Relaxed surfaces of La2HfSe5 (Pnma)

Miller indices refer to the conventional cell with roughly a = 12.0 Å, b = 8.6 Å, c = 7.8 Å. A slab's termination, or an adsorbate's site, needn't be the most stable one. Unless it was free, the lattice is the bulk crystal's, which may come from another functional.

A (011) slab with H added as an adsorbate (1 H, 8 Hf, 16 La and 40 Se atoms), relaxed in r2SCAN with the first 32 atoms held:
65
Lattice="11.557 0 0 0 12.0471 0 0 0 26.4967" pbc="T T F"
La 1.587 2.188 6.92
La 7.365 3.835 6.92
Se 6.84 0.857 7.044
Se 10.08 2.442 6.971
Se 4.302 3.581 6.971
Se 1.062 5.167 7.044
Se 5.846 6.646 7.729
Se 0.067 11.424 7.729
Se 9.094 6.063 7.902
Se 3.316 12.007 7.902
Hf 9.105 0.289 8.331
Hf 3.326 5.734 8.331
Se 2.898 8.373 8.432
Se 8.677 9.697 8.432
La 11.303 8.015 8.695
La 5.525 10.056 8.695
La 4.873 1.945 9.54
La 10.651 4.079 9.54
Se 1.819 2.522 9.792
Se 7.597 3.502 9.792
Hf 7.145 6.134 10.033
Hf 1.366 11.937 10.033
Se 7.122 0.084 10.303
Se 1.343 5.94 10.303
Se 10.345 0.988 10.498
Se 4.566 5.035 10.498
Se 9.524 6.823 11.097
Se 3.746 11.248 11.097
Se 6.09 8.332 11.187
Se 0.311 9.739 11.187
La 2.947 8.106 11.509
La 8.726 9.965 11.509
La 8.057 2.053 12.468
La 2.279 3.975 12.499
Se 4.892 2.303 12.784
Se 10.669 3.713 12.786
Se 1.456 0.816 12.866
Se 7.217 5.198 12.856
Se 0.621 6.943 13.498
Se 6.427 11.109 13.482
Se 9.648 11.946 13.723
Hf 3.808 0.105 13.905
Hf 9.556 5.894 13.917
Se 3.88 6.136 13.909
Se 9.194 8.533 14.173
Se 3.395 9.504 14.211
La 6.187 8.07 14.287
La 0.337 10.05 14.432
La 11.216 2.008 15.271
La 5.47 3.932 15.276
Se 8.084 2.344 15.57
Se 2.26 3.619 15.559
Hf 1.641 6.227 15.718
Hf 7.624 11.763 15.685
Se 1.828 0.032 16.075
Se 7.541 6.027 16.051
Se 5.093 0.651 16.239
Se 10.781 5.283 16.27
La 9.314 8.224 17.039
Se 6.575 9.578 16.993
La 3.579 9.964 17.03
Se 9.835 11.16 17.005
Se 0.862 8.426 17.061
Se 3.932 6.62 17.233
H 3.321 6.548 18.576

A (011) slab with H added as an adsorbate (1 H, 8 Hf, 16 La and 40 Se atoms), relaxed in r2SCAN with the first 32 atoms held:
65
Lattice="11.557 0 0 0 12.0471 0 0 0 26.4967" pbc="T T F"
La 1.587 2.188 6.92
La 7.365 3.835 6.92
Se 6.84 0.857 7.044
Se 10.08 2.442 6.971
Se 4.302 3.581 6.971
Se 1.062 5.167 7.044
Se 5.846 6.646 7.729
Se 0.067 11.424 7.729
Se 9.094 6.063 7.902
Se 3.316 12.007 7.902
Hf 9.105 0.289 8.331
Hf 3.326 5.734 8.331
Se 2.898 8.373 8.432
Se 8.677 9.697 8.432
La 11.303 8.015 8.695
La 5.525 10.056 8.695
La 4.873 1.945 9.54
La 10.651 4.079 9.54
Se 1.819 2.522 9.792
Se 7.597 3.502 9.792
Hf 7.145 6.134 10.033
Hf 1.366 11.937 10.033
Se 7.122 0.084 10.303
Se 1.343 5.94 10.303
Se 10.345 0.988 10.498
Se 4.566 5.035 10.498
Se 9.524 6.823 11.097
Se 3.746 11.248 11.097
Se 6.09 8.332 11.187
Se 0.311 9.739 11.187
La 2.947 8.106 11.509
La 8.726 9.965 11.509
La 8.037 2.091 12.493
La 2.253 3.933 12.496
Se 4.89 2.318 12.808
Se 10.664 3.724 12.815
Se 1.462 0.796 12.891
Se 7.246 5.233 12.877
Se 0.659 7.004 13.507
Se 6.442 11.094 13.482
Se 3.883 6.113 13.667
Se 9.669 11.971 13.66
Hf 3.838 0.112 13.959
Hf 9.611 5.946 13.989
Se 9.172 8.55 14.194
Se 3.421 9.535 14.205
La 6.171 7.986 14.467
La 0.323 10.073 14.505
La 11.215 1.98 15.336
La 5.46 4.067 15.315
Se 8.06 2.346 15.551
Se 2.308 3.675 15.56
Hf 1.895 6.307 15.668
Hf 7.685 11.756 15.657
Se 1.911 0.036 16.109
Se 7.699 5.974 16.096
Se 5.128 0.634 16.253
Se 10.923 5.343 16.259
Se 4.193 6.851 16.916
Se 9.968 11.283 16.922
Se 0.982 8.455 17.028
Se 6.704 9.629 16.994
La 3.67 9.857 17.101
La 9.444 8.173 17.393
H 9.173 7.913 19.469

A (011) slab (8 Hf, 16 La and 40 Se atoms), relaxed in r2SCAN with the first 32 atoms held:
64
Lattice="11.557 0 0 0 12.0471 0 0 0 26.4967" pbc="T T F"
La 1.587 2.188 6.92
La 7.365 3.835 6.92
Se 6.84 0.857 7.044
Se 10.08 2.442 6.971
Se 4.302 3.581 6.971
Se 1.062 5.167 7.044
Se 5.846 6.646 7.729
Se 0.067 11.424 7.729
Se 9.094 6.063 7.902
Se 3.316 12.007 7.902
Hf 9.105 0.289 8.331
Hf 3.326 5.734 8.331
Se 2.898 8.373 8.432
Se 8.677 9.697 8.432
La 11.303 8.015 8.695
La 5.525 10.056 8.695
La 4.873 1.945 9.54
La 10.651 4.079 9.54
Se 1.819 2.522 9.792
Se 7.597 3.502 9.792
Hf 7.145 6.134 10.033
Hf 1.366 11.937 10.033
Se 7.122 0.084 10.303
Se 1.343 5.94 10.303
Se 10.345 0.988 10.498
Se 4.566 5.035 10.498
Se 9.524 6.823 11.097
Se 3.746 11.248 11.097
Se 6.09 8.332 11.187
Se 0.311 9.739 11.187
La 2.947 8.106 11.509
La 8.726 9.965 11.509
La 8.055 2.081 12.486
La 2.277 3.943 12.487
Se 4.912 2.307 12.808
Se 10.691 3.716 12.809
Se 1.477 0.8 12.899
Se 7.256 5.224 12.899
Se 0.658 7.011 13.499
Se 6.436 11.059 13.498
Se 3.881 6.107 13.695
Se 9.659 11.963 13.694
Hf 3.856 0.11 13.963
Hf 9.635 5.913 13.964
Se 9.183 8.544 14.205
Se 3.404 9.526 14.205
La 6.128 7.967 14.458
La 0.349 10.103 14.458
La 11.257 1.994 15.301
La 5.478 4.027 15.301
Se 8.105 2.349 15.565
Se 2.326 3.674 15.565
Hf 1.897 6.313 15.666
Hf 7.676 11.757 15.665
Se 1.907 0.04 16.095
Se 7.687 5.982 16.095
Se 5.156 0.623 16.266
Se 10.936 5.4 16.267
Se 4.161 6.883 16.953
Se 0.92 8.465 17.026
Se 6.699 9.605 17.026
Se 9.939 11.189 16.953
La 9.414 8.211 17.078
La 3.636 9.858 17.078

A (011) slab (8 Hf, 16 La and 40 Se atoms), relaxed in HSE06+D4 with the first 32 atoms held:
64
Lattice="11.557 0 0 0 12.0471 0 0 0 26.4967" pbc="T T F"
La 1.587 2.188 6.92
La 7.365 3.835 6.92
Se 6.84 0.857 7.044
Se 10.08 2.442 6.971
Se 4.302 3.581 6.971
Se 1.062 5.167 7.044
Se 5.846 6.646 7.729
Se 0.067 11.424 7.729
Se 9.094 6.063 7.902
Se 3.316 12.007 7.902
Hf 9.105 0.289 8.331
Hf 3.326 5.734 8.331
Se 2.898 8.373 8.432
Se 8.677 9.697 8.432
La 11.303 8.015 8.695
La 5.525 10.056 8.695
La 4.873 1.945 9.54
La 10.651 4.079 9.54
Se 1.819 2.522 9.792
Se 7.597 3.502 9.792
Hf 7.145 6.134 10.033
Hf 1.366 11.937 10.033
Se 7.122 0.084 10.303
Se 1.343 5.94 10.303
Se 10.345 0.988 10.498
Se 4.566 5.035 10.498
Se 9.524 6.823 11.097
Se 3.746 11.248 11.097
Se 6.09 8.332 11.187
Se 0.311 9.739 11.187
La 2.947 8.106 11.509
La 8.726 9.965 11.509
La 8.065 2.07 12.431
La 2.287 3.953 12.431
Se 4.921 2.312 12.743
Se 10.699 3.711 12.743
Se 1.469 0.787 12.822
Se 7.248 5.236 12.822
Se 0.667 7.029 13.42
Se 6.446 11.041 13.42
Se 3.886 6.117 13.619
Se 9.665 11.954 13.619
Hf 3.859 0.1 13.868
Hf 9.637 5.923 13.868
Se 9.203 8.556 14.131
Se 3.424 9.515 14.131
La 6.15 7.966 14.369
La 0.371 10.105 14.369
La 11.26 1.968 15.192
La 5.481 4.055 15.192
Se 8.101 2.339 15.461
Se 2.322 3.685 15.461
Hf 1.916 6.336 15.572
Hf 7.694 11.734 15.572
Se 1.94 0.05 15.972
Se 7.719 5.973 15.972
Se 5.175 0.582 16.165
Se 10.953 5.441 16.165
Se 4.204 6.899 16.827
Se 9.982 11.172 16.827
Se 0.949 8.485 16.92
Se 6.728 9.585 16.92
La 9.447 8.204 16.961
La 3.668 9.866 16.961

A (011) slab with H added as an adsorbate (1 H, 8 Hf, 16 La and 40 Se atoms, net moment 1 μB), relaxed in HSE06+D4 with the first 32 atoms held:
65
Lattice="11.557 0 0 0 12.0471 0 0 0 26.4967" pbc="T T F"
La 1.587 2.188 6.92
La 7.365 3.835 6.92
Se 6.84 0.857 7.044
Se 10.08 2.442 6.971
Se 4.302 3.581 6.971
Se 1.062 5.167 7.044
Se 5.846 6.646 7.729
Se 0.067 11.424 7.729
Se 9.094 6.063 7.902
Se 3.316 12.007 7.902
Hf 9.105 0.289 8.331
Hf 3.326 5.734 8.331
Se 2.898 8.373 8.432
Se 8.677 9.697 8.432
La 11.303 8.015 8.695
La 5.525 10.056 8.695
La 4.873 1.945 9.54
La 10.651 4.079 9.54
Se 1.819 2.522 9.792
Se 7.597 3.502 9.792
Hf 7.145 6.134 10.033
Hf 1.366 11.937 10.033
Se 7.122 0.084 10.303
Se 1.343 5.94 10.303
Se 10.345 0.988 10.498
Se 4.566 5.035 10.498
Se 9.524 6.823 11.097
Se 3.746 11.248 11.097
Se 6.09 8.332 11.187
Se 0.311 9.739 11.187
La 2.947 8.106 11.509
La 8.726 9.965 11.509
La 8.067 2.045 12.42
La 2.295 3.991 12.448
Se 4.9 2.307 12.726
Se 10.68 3.711 12.726
Se 1.448 0.804 12.799
Se 7.215 5.207 12.789
Se 0.634 6.959 13.41
Se 6.445 11.106 13.408
Se 9.66 11.937 13.639
Hf 3.811 0.101 13.84
Hf 9.565 5.902 13.839
Se 3.892 6.157 13.821
Se 9.243 8.544 14.105
Se 3.43 9.503 14.126
La 6.22 8.096 14.224
La 0.372 10.076 14.36
La 11.244 1.981 15.168
La 5.488 3.979 15.171
Se 8.101 2.337 15.462
Se 2.268 3.626 15.452
Hf 1.687 6.252 15.613
Hf 7.665 11.743 15.593
Se 7.6 6.021 15.932
Se 1.898 0.044 15.958
Se 5.14 0.613 16.151
Se 10.82 5.329 16.177
La 9.365 8.221 16.926
Se 0.921 8.451 16.936
Se 6.655 9.572 16.929
La 3.674 9.94 16.906
Se 9.93 11.156 16.852
Se 4.002 6.591 17.089
H 3.439 6.416 18.446
